Relaxed structures from a DFT study of an O dangling bond (backed by one Si) near the interface of SiO2 on Si(110)

They can include metastable forms and reference structures, such as a clean host or a free molecule. Learned potentials proposed many of the starting structures, and made any amorphous part.

A periodic cell (H11O146Si304, charge -1), relaxed in HSE06:
461
Lattice="10.8886 11.5491 0 -10.8886 11.5491 0 -0.1241 0.8352 31.0585" pbc="T T T"
Si 1.507 4.172 0.442
Si -2.933 6.12 0.641
Si 7.938 13.741 0.649
Si 1.532 15.659 0.558
Si 2.887 6.062 0.744
Si 1.466 7.92 0.682
Si -8.141 9.907 0.746
Si 2.739 9.895 0.727
Si -9.342 11.914 0.665
Si 1.52 11.895 0.65
Si -2.947 13.724 0.679
Si 2.855 17.626 0.682
Si -2.893 17.665 0.675
Si 1.446 19.499 0.675
Si -2.846 9.954 0.803
Si 8.073 9.97 0.824
Si -4.283 11.799 0.849
Si -7.995 13.839 0.792
Si 2.931 13.775 0.794
Si -4.22 8.059 0.87
Si 6.715 8.061 0.892
Si 6.631 11.798 0.862
Si -4.177 15.713 0.884
Si 6.682 15.713 0.863
Si -1.375 2.231 2.448
Si 0.03 4.151 2.384
Si -1.371 6.069 2.449
Si 0.026 0.33 2.516
Si 0.002 7.982 2.549
Si 0.021 11.861 2.518
Si -1.369 13.764 2.47
Si 0.041 15.682 2.457
Si -1.344 17.613 2.479
Si -1.352 9.928 2.613
Si 0.01 19.537 2.562
Si -1.331 21.487 2.629
Si -6.886 9.907 2.73
Si 4.002 9.906 2.715
Si 4.064 17.612 2.706
Si 4.084 6.063 2.752
Si -5.51 8.012 2.794
Si 5.392 8.019 2.799
Si -5.554 11.833 2.782
Si 5.352 11.821 2.79
Si -6.836 13.803 2.808
Si 4.071 13.781 2.813
Si -5.468 15.699 2.808
Si 5.409 15.7 2.795
Si 1.282 4.149 4.445
Si -2.693 6.063 4.459
Si 1.297 7.982 4.535
Si 1.302 11.841 4.523
Si -9.588 11.854 4.524
Si -2.696 13.761 4.471
Si 8.191 13.767 4.456
Si 1.296 15.69 4.49
Si -2.688 17.611 4.473
Si 1.306 19.532 4.543
Si 2.652 6.061 4.584
Si -4.055 7.985 4.607
Si 6.841 7.99 4.615
Si -8.252 9.917 4.603
Si -2.707 9.918 4.553
Si 2.642 9.909 4.596
Si 8.194 9.919 4.564
Si -4.069 11.84 4.582
Si 6.831 11.838 4.589
Si -8.253 13.784 4.63
Si 2.641 13.769 4.629
Si -4.037 15.689 4.619
Si 6.843 15.693 4.608
Si 2.657 17.609 4.569
Si -1.386 2.21 6.421
Si -0.035 4.139 6.408
Si -1.388 6.062 6.426
Si -1.383 13.753 6.431
Si -0.035 15.684 6.434
Si -1.384 17.611 6.438
Si -0.03 0.29 6.464
Si 4.061 6.054 6.475
Si -5.46 7.981 6.495
Si -0.033 7.981 6.473
Si 5.431 7.979 6.5
Si -6.827 9.91 6.481
Si -1.383 9.908 6.489
Si 4.064 9.907 6.479
Si -5.463 11.839 6.481
Si -0.03 11.831 6.463
Si 5.432 11.834 6.484
Si -6.828 13.768 6.497
Si 4.065 13.76 6.497
Si -5.452 15.685 6.498
Si 5.436 15.683 6.492
Si 4.063 17.602 6.466
Si -0.028 19.528 6.479
Si -1.374 21.458 6.497
Si 1.339 4.13 8.34
Si -2.755 6.055 8.353
Si 2.707 6.051 8.393
Si -4.117 7.976 8.421
Si 1.348 7.976 8.386
Si 6.774 7.977 8.427
Si -8.179 9.902 8.409
Si -2.758 9.9 8.396
Si 2.711 9.9 8.408
Si 8.136 9.9 8.402
Si -9.54 11.829 8.38
Si -4.115 11.828 8.402
Si 1.349 11.824 8.38
Si 6.779 11.827 8.405
Si -8.185 13.757 8.407
Si -2.752 13.751 8.356
Si 2.705 13.752 8.407
Si 8.138 13.752 8.351
Si -4.108 15.677 8.415
Si 1.343 15.676 8.355
Si 6.779 15.677 8.41
Si -2.754 17.604 8.361
Si 2.709 17.598 8.39
Si 1.352 19.524 8.391
Si -1.382 2.195 10.268
Si -0.027 4.125 10.262
Si 4.061 6.048 10.317
Si -1.385 6.052 10.267
Si -5.469 7.97 10.349
Si -0.016 7.971 10.308
Si -6.829 9.893 10.341
Si -1.381 9.891 10.303
Si 4.06 9.894 10.341
Si -10.909 11.818 10.299
Si -5.474 11.819 10.32
Si -0.023 11.815 10.297
Si 5.419 11.818 10.323
Si -6.832 13.746 10.327
Si -1.383 13.742 10.271
Si 4.057 13.743 10.327
Si -5.471 15.671 10.33
Si -0.026 15.672 10.273
Si 5.418 15.668 10.325
Si -1.383 17.601 10.273
Si 4.06 17.594 10.318
Si -0.013 19.518 10.314
Si -1.375 21.44 10.309
Si 5.421 7.972 10.353
Si 1.329 4.124 12.19
Si -2.743 6.045 12.191
Si 2.696 6.045 12.226
Si 1.335 7.968 12.247
Si -2.733 9.884 12.227
Si 8.163 9.885 12.234
Si -9.557 11.803 12.23
Si -4.1 11.8 12.225
Si 1.326 11.801 12.23
Si 6.793 11.8 12.228
Si -8.212 13.738 12.227
Si -2.749 13.734 12.19
Si 2.676 13.732 12.228
Si 8.143 13.734 12.19
Si -4.099 15.667 12.235
Si 1.33 15.669 12.199
Si 6.789 15.665 12.23
Si -2.742 17.596 12.194
Si 2.697 17.589 12.234
Si -4.105 7.971 12.272
Si 6.789 7.976 12.275
Si -8.19 9.887 12.266
Si 2.698 9.889 12.267
Si 1.338 19.514 12.254
Si -1.36 2.173 14.083
Si -0.026 4.11 14.109
Si -1.387 6.048 14.104
Si 4.083 6.056 14.127
Si -5.475 11.803 14.132
Si 5.423 11.8 14.14
Si -6.818 13.718 14.112
Si -1.371 13.723 14.086
Si 4.071 13.709 14.114
Si -5.479 15.649 14.142
Si 5.407 15.641 14.136
Si -0.032 15.656 14.113
Si -1.388 17.596 14.107
Si 4.078 17.596 14.143
Si -5.478 7.973 14.203
Si -0.018 7.961 14.18
Si 5.417 7.98 14.206
Si -6.853 9.884 14.216
Si -1.398 9.869 14.163
Si 4.037 9.887 14.217
Si -0.031 11.795 14.155
Si -0.015 19.508 14.188
Si -1.386 21.42 14.169
Si -0.019 23.346 14.157
Si 1.469 4.088 15.93
Si 1.458 15.627 15.934
Si -2.826 6.032 15.957
Si 2.721 6.051 16.024
Si -2.832 9.872 16.038
Si -4.112 11.828 16.036
Si 6.792 11.821 16.046
Si -2.693 13.724 16.006
Si 2.769 13.686 16.049
Si 8.217 13.716 16.009
Si -4.104 15.625 16.042
Si 6.801 15.609 16.019
Si -2.82 17.587 15.963
Si 2.709 17.587 16.045
Si 1.301 7.947 16.145
Si 8.082 9.869 16.052
Si -9.555 11.829 16.092
Si 1.319 11.824 16.09
Si -8.111 13.695 16.052
Si -4.211 7.953 16.195
Si 6.694 7.964 16.196
Si -8.218 9.879 16.17
Si 2.669 9.88 16.168
Si 1.301 19.493 16.158
Si 0.17 4.164 17.817
Si -1.392 5.908 17.764
Si 0.156 15.7 17.819
Si -1.383 17.462 17.77
Si -1.246 2.297 17.906
Si -1.486 9.926 17.931
Si -1.27 13.845 17.899
Si 4.029 5.958 17.97
Si -0.223 7.93 17.976
Si -5.42 11.772 17.989
Si -0.065 11.789 18.015
Si 5.467 11.767 17.99
Si -6.759 13.706 17.994
Si 4.132 13.699 17.98
Si -5.429 15.636 18
Si 5.479 15.614 17.964
Si 4.023 17.451 17.987
Si -0.192 19.468 18.019
Si -1.459 21.474 17.953
Si -0.044 23.334 18.02
Si -5.655 7.893 18.17
Si 5.272 7.919 18.177
Si -6.902 9.96 18.162
Si 3.982 9.959 18.163
O -2.306 5.484 19.073
O -2.297 14.289 19.111
O 8.616 14.288 19.117
O -2.313 17.041 19.068
H -7.666 13.711 19.178
H 3.237 13.721 19.174
O 0.989 4.305 19.25
O 3.084 5.894 19.309
O -2.365 10.036 19.325
O 8.562 10.092 19.346
O -4.43 11.694 19.3
O 6.45 11.691 19.306
O 6.383 15.631 19.345
O 0.959 15.82 19.262
O -10.05 11.541 19.385
O 0.841 11.576 19.369
O -4.512 15.655 19.375
O 3.165 17.245 19.374
O -7.751 10.306 19.543
O 3.116 10.288 19.537
O -4.862 7.627 19.601
O 6.069 7.67 19.61
Si -2.926 4.114 19.678
Si -2.925 15.672 19.68
Si 1.875 5.293 20.186
Si -3.456 10.803 20.231
Si 7.457 10.85 20.246
Si 1.912 16.703 20.231
Si 0.25 7.885 20.265
Si 1.737 10.631 20.337
Si 0.362 19.372 20.302
Si -9.129 10.624 20.354
O 1 6.525 20.74
O 1.045 9.224 20.696
O 1.125 20.737 20.73
O 1.133 18.014 20.779
H -1.071 7.914 20.913
O -4.279 9.682 21.048
H -0.949 19.381 20.972
Si -4.842 8.169 21.12
Si 6.127 8.194 21.137
O 6.69 9.706 21.082
O -2.606 4.131 21.228
O -2.548 15.693 21.22
O -2.767 11.809 21.289
O 8.108 11.899 21.283
O 2.438 4.473 21.438
O 2.377 15.753 21.45
O -9.011 11.436 21.733
O 1.872 11.419 21.722
O -6.327 8.235 21.779
O 4.673 8.24 21.842
O -3.991 7.198 22.101
O -3.861 18.774 22.088
O -7.835 13.615 22.314
O 4.83 15.327 22.323
O -5.982 15.497 22.263
Si -7.567 15.2 22.482
O -4.278 13.567 22.59
Si 3.251 15.027 22.591
Si -2.233 4.613 22.704
Si -3.237 12.355 22.74
O 3.031 13.422 22.719
Si -2.188 16.146 22.706
O -1.785 6.172 22.785
Si 7.726 12.364 22.789
O 6.619 13.525 22.803
O -1.701 17.693 22.816
Si -8.857 12.523 22.923
Si 1.884 12.315 23.067
O -1.007 3.723 23.228
Si -2.861 7.282 23.288
Si -4.833 14.923 23.259
O -0.995 15.242 23.27
Si -2.769 18.816 23.3
O 0.683 1.729 23.404
Si -6.515 8.348 23.386
O -2.575 8.886 23.394
O 0.559 13.186 23.385
Si 6.021 14.91 23.355
O -3.633 4.394 23.508
Si 4.522 8.304 23.461
O 7.049 11.126 23.53
O -3.991 11.176 23.509
O -3.586 15.926 23.508
O -2.408 20.397 23.477
O -1.979 12.811 23.616
O 9.042 12.806 23.58
O -7.771 9.274 23.746
O 3.301 9.245 23.852
Si -0.702 2.319 23.972
O 2.956 4.007 24.019
O 4.263 6.809 24.022
O -5.157 8.954 24.031
Si -0.78 13.812 23.989
O 4.062 18.427 24.001
O 5.909 8.89 24.09
O 2.888 15.606 24.067
Si -3.742 9.734 24.16
Si 7.296 9.711 24.218
O -8.251 11.776 24.227
O 2.039 11.366 24.358
O -5.544 14.666 24.693
H 0.318 20.787 24.688
O 0.745 21.643 24.676
O -3.146 6.875 24.837
Si -8.541 10.274 24.76
O 5.303 14.808 24.812
O -3.044 18.384 24.857
Si 2.295 9.871 24.978
O 1.058 8.929 25.287
Si -6.939 15.261 25.277
Si 3.867 15.348 25.341
Si 3.662 6.567 25.522
Si 3.594 18.252 25.544
O -0.771 2.593 25.568
O 2.078 6.69 25.553
O -0.814 14.064 25.594
O -3.338 9.973 25.7
O 1.996 18.51 25.685
O -0.696 7.277 25.795
O 7.693 10.004 25.753
Si -2.089 6.54 26.048
O -6.706 16.666 26.029
O -0.597 18.694 25.951
O -1.883 4.933 26.059
O 3.992 16.782 26.087
Si -2.078 18.022 26.105
H 6.325 12.11 26.24
O -1.835 16.426 26.152
Si 0.847 7.476 26.339
O -8.005 10.03 26.273
H -4.23 12.287 26.324
O -7.582 14.166 26.25
O 3.237 14.23 26.306
O 4.335 7.708 26.439
O -6.523 7.846 26.371
O 3.14 10.086 26.368
Si -1.403 3.545 26.727
Si 6.769 10.835 26.811
Si -4.117 10.903 26.782
Si -1.431 14.989 26.769
Si 0.802 18.609 26.764
O -5.573 10.278 27.002
Si -6.811 9.279 27.064
Si 4.157 9.134 27.163
O 5.559 9.889 27.216
O -2.778 7.066 27.42
O 8.181 14.412 27.436
O 0.733 6.059 27.486
O -2.746 14.35 27.472
O -2.743 18.6 27.458
O 1.387 12.863 27.643
O -9.508 12.994 27.626
O 1.135 8.399 27.689
Si 2.659 13.84 27.749
Si -8.246 13.996 27.701
O 0.991 19.907 27.689
O 0.883 17.36 27.757
O -0.374 3.77 27.944
O -0.384 15.156 27.992
O -3.357 10.842 28.203
O 7.56 11.101 28.187
O 2.2 3.889 28.271
Si 0.823 4.786 28.394
O -1 12.029 28.399
O 9.92 12.146 28.423
O -1.138 9.423 28.534
O 2.194 15.203 28.501
O -1.185 21.093 28.508
O -7.041 8.895 28.625
O 3.779 13.076 28.633
Si 0.81 16.024 28.631
O 3.84 8.782 28.716
O -7.186 13.224 28.665
O -3.501 4.989 28.766
Si -3.466 6.587 28.782
Si 0.558 12.133 28.817
Si -10.291 12.215 28.787
Si -3.398 14.925 28.837
Si 7.495 14.944 28.796
O -3.386 16.52 28.789
Si -3.422 18.115 28.834
Si 0.374 20.823 28.849
O -4.985 7.158 28.881
Si 0.436 9.181 28.862
Si -1.921 10.784 28.891
Si 8.966 10.933 28.899
O 5.974 14.416 28.893
O -4.939 14.483 28.92
O -4.945 18.642 28.944
O 1.155 22.242 28.898
O 1.136 10.645 29.041
Si -6.138 8.003 29.635
Si 4.796 7.947 29.707
Si 4.833 13.643 29.713
Si -6.099 13.728 29.732
O 0.675 5.051 30.02
O -2.609 7.039 30.099
O 8.329 14.5 30.129
O -2.55 18.583 30.132
O -10.155 12.918 30.237
O 0.676 12.923 30.231
O -2.565 14.452 30.155
O 0.567 16.39 30.188
O 0.531 8.504 30.334
O 0.492 20.156 30.316
O 3.751 18.559 30.44
O -2.073 10.875 30.494
O 8.827 10.948 30.504
O 3.855 6.954 30.567
O -5.404 12.534 30.577
O 5.53 12.474 30.583
O -5.402 9.005 30.666
O 5.556 8.995 30.674
H -7.321 10.745 30.666
H 3.576 10.736 30.661
O 4.017 14.609 30.724
O -6.878 14.704 30.757
H -5.248 16.597 30.806
H 5.584 16.597 30.805
